Relaxed surfaces of BaNd2CoS5 (I4/mcm)

Miller indices refer to the conventional cell with roughly a = 7.8 Å, c = 13.5 Å. A slab's termination, or an adsorbate's site, needn't be the most stable one. Unless it was free, the lattice is the bulk crystal's, which may come from another functional.

A (112) slab (6 Ba, 6 Co, 12 Nd and 30 S atoms, net moment 18 μB), relaxed in r2SCAN:
54
Lattice="8.7723 0 0 0 11.1294 0 0 0 28.7054" pbc="T T F"
S 5.21 11.102 8.1
Co 0.79 2.975 8.333
S 7.405 3.176 8.262
Nd 4.764 2.496 8.719
S 2.452 4.421 8.665
S 1.954 1.19 8.982
S 5.713 8.094 9.854
S 1.235 8.344 9.957
Ba 7.845 11.03 9.969
Nd 3.507 10.193 10.09
Ba 7.901 5.663 10.193
Nd 3.378 6.51 10.287
S 4.97 4.408 11.133
S 4.898 1.162 11.308
Nd 2.353 2.755 11.454
S 8.363 2.787 11.96
Co 6.05 8.296 12.106
Co 6.132 2.806 12.21
S 1.683 5.533 12.215
S 1.728 11.126 12.251
S 3.851 8.352 12.595
Nd 1.072 8.386 12.882
S 7.305 9.96 13.083
S 7.307 6.735 13.202
S 2.412 2.799 14.256
Nd 8.72 0.934 14.353
S 6.256 2.799 14.45
Nd 8.72 4.569 14.353
Ba 4.334 5.57 14.353
Ba 4.334 11.11 14.353
S 1.36 6.735 15.504
S 1.363 9.96 15.622
Nd 7.595 8.386 15.824
S 4.816 8.352 16.11
Co 2.535 2.806 16.495
S 6.984 5.533 16.491
S 6.939 11.126 16.454
Co 2.617 8.296 16.599
S 0.304 2.787 16.745
Nd 6.315 2.755 17.251
S 3.769 1.162 17.397
S 3.697 4.408 17.572
Nd 5.29 6.51 18.419
Ba 0.767 5.663 18.513
Nd 5.16 10.193 18.616
S 7.432 8.344 18.749
Ba 0.822 11.03 18.736
S 2.954 8.094 18.851
S 6.713 1.19 19.723
Nd 3.903 2.496 19.986
S 6.215 4.421 20.04
Co 7.878 2.975 20.372
S 1.263 3.176 20.444
S 3.457 11.102 20.605

A (102) slab (8 Ba, 8 Co, 16 Nd and 40 S atoms, net moment 24 μB), relaxed in r2SCAN:
72
Lattice="7.8697 0 0 0 20.7769 0 0 0 25.1803" pbc="T T F"
S 1.352 3.522 7.883
S 6.518 13.91 7.883
S 4.741 8.625 8.059
S 3.128 19.014 8.059
Nd 2.331 0.936 8.24
Nd 5.539 11.324 8.24
S 7.785 0.001 8.87
Ba 3.824 5.297 8.936
S 0.085 10.389 8.87
Ba 4.045 15.685 8.936
Co 0.34 5.043 8.979
Co 7.53 15.432 8.979
S 4.84 2.014 9.107
S 3.029 12.403 9.107
S 1.134 7.096 9.273
S 6.736 17.485 9.273
Nd 2.633 9.498 9.722
Nd 5.237 19.886 9.722
Nd 6.526 8.334 10.305
Nd 1.344 18.722 10.305
S 6.623 5.287 10.53
S 1.247 15.676 10.53
S 2.686 0.335 11.009
S 5.183 10.724 11.009
Co 3.891 2.243 11.158
Co 3.979 12.632 11.158
Ba 7.791 2.209 11.306
Ba 0.078 12.597 11.306
S 3.924 7.409 11.357
S 3.945 17.797 11.357
S 2.741 4.13 11.737
S 5.129 14.518 11.737
S 1.169 9.467 12.107
S 6.701 19.855 12.107
Nd 1.253 6.48 12.184
Nd 6.617 16.869 12.184
Nd 5.188 5.354 12.996
Nd 2.682 15.743 12.996
S 5.104 2.368 13.073
S 2.766 12.756 13.073
S 6.676 7.705 13.443
S 1.194 18.093 13.443
S 7.859 4.426 13.824
S 0.01 14.814 13.824
Ba 3.857 9.626 13.874
Ba 4.013 20.014 13.874
Co 7.826 9.591 14.022
Co 0.044 19.98 14.022
S 1.249 1.111 14.171
S 6.621 11.499 14.171
S 2.688 6.547 14.65
S 5.182 16.936 14.65
Nd 2.591 3.501 14.875
Nd 5.279 13.889 14.875
Nd 6.568 2.337 15.459
Nd 1.302 12.725 15.459
S 5.068 4.738 15.908
S 2.801 15.127 15.908
S 0.905 9.82 16.073
S 6.964 20.209 16.073
Ba 7.759 6.538 16.245
Co 4.275 6.791 16.201
Ba 0.11 16.926 16.245
Co 3.595 17.18 16.201
S 4.019 1.446 16.31
S 3.85 11.834 16.31
Nd 1.604 0.51 16.94
Nd 6.266 10.899 16.94
S 0.806 3.209 17.122
S 7.063 13.598 17.122
S 5.287 8.313 17.298
S 2.583 18.701 17.298

A (312) slab (10 Ba, 10 Co, 20 Nd and 50 S atoms, net moment 30 μB), relaxed in r2SCAN:
90
Lattice="8.7723 0 0 3.425 20.4927 0 0 0 27.4813" pbc="T T F"
S 8.411 8.861 7.945
Ba 2.87 1.963 8.214
S 11.482 16.964 8.155
S 5.684 0.16 8.284
S 1.912 5.132 8.596
Nd 2.192 7.818 8.854
Nd 8.44 11.67 8.919
S 7.128 14.053 8.952
S 5.6 19.076 9.049
Co 6.587 8.676 9.128
S 5.28 3.612 9.15
S 8.567 1.874 9.331
Co 7.739 19.286 9.266
Nd 5.006 16.255 9.405
Nd 11.503 19.37 9.484
S 4.908 7.343 9.7
S 2.124 10.532 9.885
Ba 7.858 5.044 10.101
S 6.399 10.554 10.335
Ba 9.654 15.709 10.426
S 3.764 14.086 10.638
Nd 5.967 1.462 10.923
Nd 3.563 4.898 10.882
S 9.016 18.789 11.022
S 3.153 1.84 11.268
Co 0.877 1.995 11.292
Co 2.548 12.303 11.262
S 1.639 7.331 11.396
S 3.474 17.499 11.548
S 9.081 12.621 11.582
Nd 6.282 13.063 11.773
S 6.571 15.996 11.846
Nd 8.803 9.653 11.925
S 8.433 0.366 12.269
S 5.991 3.82 12.533
S 1.067 3.975 12.464
Ba 4.412 8.994 12.542
Ba 6.043 19.301 12.624
S 7.345 7.459 12.907
S 3.721 12.182 13.207
Nd 4.053 15.406 13.403
Nd 10.414 18.785 13.488
S 5.242 0.59 13.741
Co 6.135 5.719 13.717
S 6.955 10.836 13.741
S 10.035 15.682 13.727
S 3.875 5.99 13.755
Co 7.775 15.954 13.765
Nd 3.496 2.887 13.994
Nd 1.085 6.266 14.078
S 10.189 9.49 14.274
S 6.565 14.214 14.574
Ba 7.867 2.371 14.858
Ba 9.498 12.678 14.94
S 7.919 17.852 14.948
S 4.07 17.697 15.018
S 2.052 0.813 15.212
S 7.339 5.677 15.635
Nd 5.107 12.02 15.557
Nd 7.628 8.61 15.708
S 1.663 4.174 15.933
S 4.829 9.051 15.9
S 3.498 14.342 16.086
Co 2.589 9.37 16.22
Co 4.261 19.678 16.189
S 10.757 19.832 16.213
S 4.894 2.883 16.46
Nd 10.346 16.774 16.599
Nd 7.942 20.21 16.559
S 1.374 7.587 16.843
Ba 4.256 5.963 17.055
S 7.511 11.119 17.146
Ba 6.051 16.629 17.381
S 3.013 11.141 17.596
S 9.002 14.33 17.781
Nd 2.406 2.303 17.998
Nd 8.904 5.418 18.077
Co 6.171 2.386 18.215
S 5.343 19.798 18.151
S 8.63 18.06 18.331
S 8.31 2.596 18.432
Co 7.322 12.997 18.353
S 6.782 7.62 18.529
Nd 5.469 10.002 18.563
Nd 2.945 13.854 18.627
S 3.225 16.54 18.886
S 4.801 1.02 19.198
S 2.428 4.708 19.326
Ba 11.04 19.71 19.267
S 5.499 12.811 19.536

A (213) slab (8 Ba, 8 Co, 16 Nd and 40 S atoms, net moment 24 μB), relaxed in r2SCAN with the first 35 atoms held:
72
Lattice="8.7723 0 0 3.5299 17.2394 0 0 0 28.3494" pbc="T T F"
Co 0.856 1.621 12.092
S 8.426 5.677 12.118
Ba 2.621 10.241 12.092
Nd 7.007 11.179 12.334
S 7.392 1.553 12.357
S 5.589 17.035 12.641
S 9.46 12.959 12.693
Nd 4.628 1.434 12.817
S 5.242 4.315 12.786
Nd 5.857 7.196 12.755
S 8.426 8.835 12.932
S 4.555 12.911 12.879
S 3.093 7.078 13.216
Nd 7.007 14.691 13.239
S 2.059 2.953 13.454
Co 9.629 7.01 13.48
Ba 11.394 15.629 13.48
S 5.242 9.704 14.175
Ba 7.864 3.779 14.869
Co 9.629 12.398 14.869
S 8.426 16.454 14.895
Nd 3.477 4.716 15.111
S 7.392 12.33 15.134
S 10.831 10.573 15.418
Nd 2.327 0.734 15.533
S 5.93 6.497 15.47
Nd 4.628 12.211 15.594
S 5.242 15.093 15.563
S 4.896 2.372 15.709
S 9.797 6.449 15.656
S 8.335 0.616 15.993
Nd 3.477 8.229 16.016
S 10.831 13.731 16.231
Co 6.099 0.547 16.258
Ba 7.864 9.167 16.258
S 8.859 15.785 8.076
Ba 6.276 16.751 9.519
Nd 6.793 0.214 9.646
S 6.048 6.308 9.605
S 2.182 7.579 9.565
Co 4.353 7.765 9.656
S 0.455 2.179 9.789
S 4.727 2.18 9.925
Nd 9.305 13.748 9.929
S 3.155 15.134 9.885
S 8.951 10.86 9.97
Nd 8.305 8.207 10.165
S 6.614 13.583 10.461
Nd 6.95 3.833 10.658
S 5.549 9.376 10.661
Ba 2.646 4.697 10.86
Co 4.488 13.797 10.879
S 8.806 16.163 11.512
S 1.666 3.286 16.78
Co 5.985 5.647 17.496
S 4.854 9.953 17.662
S 3.854 5.77 17.818
Ba 7.973 14.58 17.869
Nd 3.411 15.466 17.918
S 10.355 8.495 18.326
Nd 11.019 11.546 18.338
S 2.211 0.051 18.399
S 7.366 4.329 18.402
S 4.936 13.156 18.392
Nd 1.172 5.722 18.481
S 6.444 0.272 18.551
Co 6.189 11.403 18.593
S 8.31 11.405 18.566
Nd 8.923 1.955 18.671
Ba 4.182 2.63 18.877
S 10.589 13.964 19.585
S 1.598 3.658 20.268

A (312) slab (10 Ba, 10 Co, 20 Nd and 50 S atoms, net moment 30 μB), relaxed in r2SCAN:
90
Lattice="8.7723 0 0 3.425 20.4927 0 0 0 27.5858" pbc="T T F"
S 6.708 1.486 7.984
S 6.223 9.692 8.15
Ba 4.612 15.169 8.308
S 7.442 13.463 8.368
S 3.579 18.345 8.751
Nd 0.478 0.525 8.972
Nd 6.775 4.25 8.967
S 5.375 6.52 9.028
Co 6.139 11.738 9.035
S 3.781 12.023 9.096
Co 4.892 1.334 9.19
S 6.96 16.902 9.264
Nd 3.876 9.083 9.388
S 10.241 15.297 9.52
Nd 9.862 12.476 9.698
S 3.198 0.044 9.807
S 9.241 3.23 9.95
Ba 9.527 18.363 10.279
S 4.755 3.167 10.448
S 2.1 6.904 10.462
Ba 7.809 8.444 10.46
Nd 7.584 14.745 11.009
Nd 5.243 18.145 11.01
S 7.256 11.666 11.077
Co 0.876 5.134 11.161
S 10.441 10.168 11.224
S 4.815 15.164 11.39
S 8.712 0.074 11.541
Co 11.331 15.357 11.477
S 7.403 5.341 11.622
Nd 4.568 5.75 11.723
S 4.895 8.761 11.866
Nd 7.145 2.399 12.063
S 10.168 13.614 12.335
Ba 2.723 1.743 12.615
Ba 4.374 12.104 12.581
S 7.702 17.082 12.652
S 11.511 17.25 12.77
S 5.655 0.225 13.049
S 2.009 5.008 13.134
Nd 2.314 8.151 13.26
Nd 8.667 11.522 13.435
S 8.326 8.458 13.717
S 5.242 3.612 13.793
Co 6.082 8.723 13.796
S 6.955 13.858 13.793
Co 7.828 18.994 13.79
S 5.584 19.259 13.868
Nd 5.242 16.195 14.151
Nd 11.596 19.566 14.326
S 8.475 2.216 14.452
S 4.83 6.999 14.537
S 2.399 10.467 14.815
S 6.208 10.635 14.934
Ba 7.762 5.481 14.971
Ba 9.536 15.613 15.005
S 3.742 14.103 15.251
Nd 3.339 4.825 15.523
S 9.015 18.956 15.72
Nd 5.917 1.474 15.863
S 3.082 1.884 15.964
S 1.773 7.151 16.045
Co 2.579 12.36 16.109
S 9.095 12.553 16.196
Co 0.836 2.09 16.425
S 3.469 17.549 16.362
S 6.654 16.05 16.508
Nd 8.667 9.572 16.576
Nd 6.325 12.972 16.577
S 8.385 0.321 17.124
S 5.73 4.057 17.138
Ba 6.101 19.272 17.126
Ba 4.382 9.354 17.307
S 1.244 3.994 17.636
S 7.287 7.18 17.779
Nd 4.048 15.241 17.888
S 3.669 12.42 18.066
Nd 10.034 18.634 18.198
S 6.95 10.815 18.322
Co 5.593 5.891 18.396
S 10.129 15.694 18.49
S 5.11 0.705 18.558
Nd 3.71 2.975 18.618
Nd 1.235 6.699 18.614
Co 7.771 15.979 18.551
S 10.331 9.372 18.834
S 6.468 14.254 19.218
Ba 9.297 12.548 19.278
S 7.686 18.025 19.436
S 3.777 5.738 19.601

A (111) slab (8 Ba, 8 Co, 16 Nd and 40 S atoms, net moment 24 μB), relaxed in r2SCAN:
72
Lattice="11.1294 0 0 -5.5647 14.6601 0 0 0 26.0964" pbc="T T F"
S 8.576 0.854 8.335
Ba -0.045 2.957 8.35
Co -2.733 10.664 8.375
S 6.575 11.827 8.537
S -0.939 11.87 8.496
Nd 2.772 6.464 8.584
S -0.033 6.085 8.828
S -2.749 8.584 8.995
S 5.445 6.48 9.095
S 2.738 4.022 9.543
Nd 4.644 13.484 9.547
Nd 0.972 13.614 9.491
S 2.78 11.385 9.862
S 1.114 0.657 9.962
Nd 8.28 6.104 10.004
S 4.527 0.661 10.057
Co 8.316 1.982 10.352
Co 2.833 1.988 10.565
Ba -0.07 9.518 10.559
Ba 5.612 9.466 10.557
Nd -2.735 13.017 10.606
S 6.815 3.61 10.918
S 2.581 7.597 10.95
S -1.19 3.491 11.039
S 8.323 0.052 11.569
Nd 4.633 5.127 11.646
Nd 0.95 5.162 11.742
S 0.025 12.481 11.851
S 5.558 12.541 11.931
S -2.803 10.527 12.234
S -1.177 6.939 12.308
S 6.709 6.956 12.414
S 2.774 2.945 12.615
Nd 2.785 12.135 12.719
Ba 0.018 1.022 13.042
Co -2.779 8.409 12.976
Ba 5.547 1.028 13.055
Co 2.779 8.3 13.12
Nd 8.345 4.574 13.378
S -2.774 13.764 13.481
S 4.42 9.753 13.683
S 1.177 9.77 13.789
S 2.803 6.182 13.863
S -0.025 4.229 14.245
S 5.571 4.169 14.165
Nd -0.95 11.547 14.355
S 8.371 1.997 14.527
Nd 6.496 11.583 14.451
S -2.581 9.113 15.147
S 1.19 13.218 15.058
S 4.314 13.099 15.179
Co 2.732 0.061 15.532
Nd 2.735 3.692 15.49
Ba 0.07 7.192 15.537
Ba 5.517 7.243 15.539
Co 8.378 0.067 15.744
S 1.038 1.388 16.039
S 4.451 1.392 16.135
Nd 2.85 10.605 16.092
S 8.349 5.325 16.235
Nd 6.485 3.226 16.549
Nd -0.972 3.095 16.605
S -2.738 12.688 16.553
S 5.684 10.23 17.001
S 2.749 8.126 17.101
S 0.033 10.625 17.268
Nd -2.772 10.245 17.512
S 0.939 4.839 17.601
S 4.555 4.882 17.56
Co 2.733 6.045 17.722
Ba 0.045 13.753 17.746
S 8.118 1.195 17.762

A (101) slab (8 Ba, 8 Co, 16 Nd and 40 S atoms, net moment 24 μB), relaxed in r2SCAN:
72
Lattice="7.8697 0 0 0 15.6807 0 0 0 29.5659" pbc="T T F"
S 6.901 5.621 8.144
S 1.579 9.831 8.104
S 7.712 0.321 8.272
Nd 0.942 7.33 9.125
Nd 5.385 15.093 9.201
S 2.863 5.029 9.426
S 6.743 12.68 9.44
Co 0.093 10.692 9.543
S 3.038 1.013 9.655
Ba 0.166 3.134 9.658
Co 3.722 3.046 9.865
Ba 3.969 10.679 9.859
S 6.598 8.89 10.049
Nd 5.399 6.368 10.244
Nd 1.147 14.515 10.269
S 3.804 13.609 11.09
S 2.9 7.963 11.179
S 5.191 3.647 11.425
S 6.606 0.094 11.522
S 0.046 5.918 11.537
S 1.087 11.541 11.453
Nd 6.583 12.977 12.447
Nd 2.714 5.28 12.504
S 1.187 2.894 12.831
S 5.029 10.715 12.907
Co 3.905 8.746 13.05
Co 0.034 0.989 13.14
Ba 3.934 0.97 13.121
Ba 7.836 8.817 13.074
S 1.227 14.763 13.23
S 5.08 6.85 13.384
Nd 2.591 12.343 13.619
Nd 6.631 4.538 13.716
S 4.992 13.886 14.6
S 3.969 3.813 14.759
S 1.226 6.059 14.77
S 2.708 9.563 14.796
S 7.835 11.809 14.807
S 6.813 1.736 14.966
Nd 1.344 3.279 15.947
Nd 5.174 11.084 15.85
S 6.724 8.772 16.182
S 2.708 0.859 16.336
Co 3.901 14.633 16.426
Ba 0 14.652 16.445
Ba 3.969 6.805 16.492
Co 0.03 6.876 16.516
S 6.775 4.907 16.659
S 2.748 12.728 16.735
Nd 5.221 2.645 17.119
Nd 1.221 10.342 17.062
S 3.888 9.704 18.029
S 5.198 15.528 18.044
S 2.848 4.081 18.113
S 6.614 11.975 18.141
S 1.035 7.659 18.387
S 0.13 2.013 18.476
Nd 2.788 1.107 19.297
Nd 6.405 9.254 19.322
S 5.206 6.732 19.517
Ba 7.836 4.943 19.707
Co 0.213 12.576 19.7
Ba 3.769 12.488 19.908
S 0.897 14.609 19.911
Co 3.842 4.93 20.023
S 5.061 2.942 20.126
S 1.072 10.592 20.14
Nd 6.419 0.529 20.365
Nd 2.993 8.292 20.441
S 4.093 15.301 21.294
S 4.903 10.001 21.422
S 2.356 5.791 21.462

A (001) slab (4 Ba, 4 Co, 8 Nd and 20 S atoms, net moment 12 μB), relaxed in r2SCAN with the first 14 atoms held:
36
Lattice="7.8697 0 0 0 7.8697 0 0 0 29.3629" pbc="T T F"
S 0 0 12.846
Nd 2.652 1.283 12.846
Nd 6.587 2.652 12.846
S 3.935 3.935 12.846
Nd 1.283 5.217 12.846
Nd 5.217 6.587 12.846
S 5.088 1.153 14.681
S 1.153 2.782 14.681
S 6.717 5.088 14.681
S 2.782 6.717 14.681
Ba 0 0 16.237
Co 3.935 0 16.237
Co 0 3.935 16.237
Ba 3.935 3.935 16.237
S 6.678 2.612 7.962
S 5.126 6.547 7.962
Ba 7.631 0.014 9.486
Ba 4.174 3.948 9.486
Co 7.566 3.596 9.562
Co 4.239 7.531 9.562
S 1.248 2.796 10.953
S 2.686 6.731 10.953
S 5.023 1.134 11.059
S 6.781 5.069 11.059
S 2.791 1.337 17.665
S 1.143 5.272 17.665
S 6.84 2.679 17.836
S 4.964 6.614 17.836
Nd 5.166 1.091 19.441
Nd 6.638 5.026 19.441
Nd 1.544 2.012 20.017
S 4.143 3.753 20.025
Nd 2.391 5.946 20.017
S 7.661 7.688 20.025
S 3.325 0.309 21.295
S 0.61 4.244 21.295

A (211) slab (6 Ba, 6 Co, 12 Nd and 30 S atoms, net moment 18 μB), relaxed in r2SCAN with the first 18 atoms held:
54
Lattice="8.7723 0 0 -1.8175 14.054 0 0 0 25.5024" pbc="T T F"
S 5.242 6.154 11.344
Nd 3.477 8.512 11.307
Nd 7.007 3.795 11.382
Nd 0.614 0.414 11.9
S 6.623 0.851 12.088
Co 4.386 1.102 12.196
Ba -0.909 8.129 12.196
S -1.471 11.466 12.38
S 2.059 6.604 12.793
S 0.688 2.988 13.01
S 1.712 10.104 13.048
S 4.555 3.165 13.086
S 1.366 13.604 13.302
S 4.896 8.741 13.715
Co 0.856 5.052 13.899
Ba 4.334 12.079 13.899
S 7.392 5.303 14.008
Nd 4.628 5.739 14.196
S 2.176 12.617 7.44
S 3.242 7.167 7.888
Nd 1.848 0.318 8.147
Nd 3.229 10.141 8.164
Nd 5.805 6.258 8.77
S 5.384 3.547 9.019
Co 1.323 7.183 8.97
Ba 6.182 0.399 9.067
S -1.458 12.572 9.272
S 0.145 2.118 9.419
S 5.696 9.111 9.355
S 1.098 9.36 9.63
S -0.306 5.881 9.75
S 3.233 0.708 10.313
Co 6.11 11.061 10.468
Ba 2.57 4.123 10.642
S 3.863 11.523 10.553
Nd 1.068 11.818 10.994
S -1.8 14.04 14.626
Nd 6.97 2.411 14.845
Nd -0.09 11.536 15.11
Nd 2.338 8.301 15.247
S -0.465 8.612 15.428
Ba 2.658 2.197 15.737
Co 6.063 9.044 15.724
S 1.96 5.472 15.817
S 5.566 0.314 16.223
S 5.219 3.96 16.332
S 2.429 10.824 16.38
S 6.173 11.174 16.433
S 4.847 7.443 16.647
Co 2.305 12.892 16.919
Ba 7.615 5.714 17.039
S -0.224 2.573 17.118
Nd 6.38 13.884 17.213
S 0.304 13.447 17.458
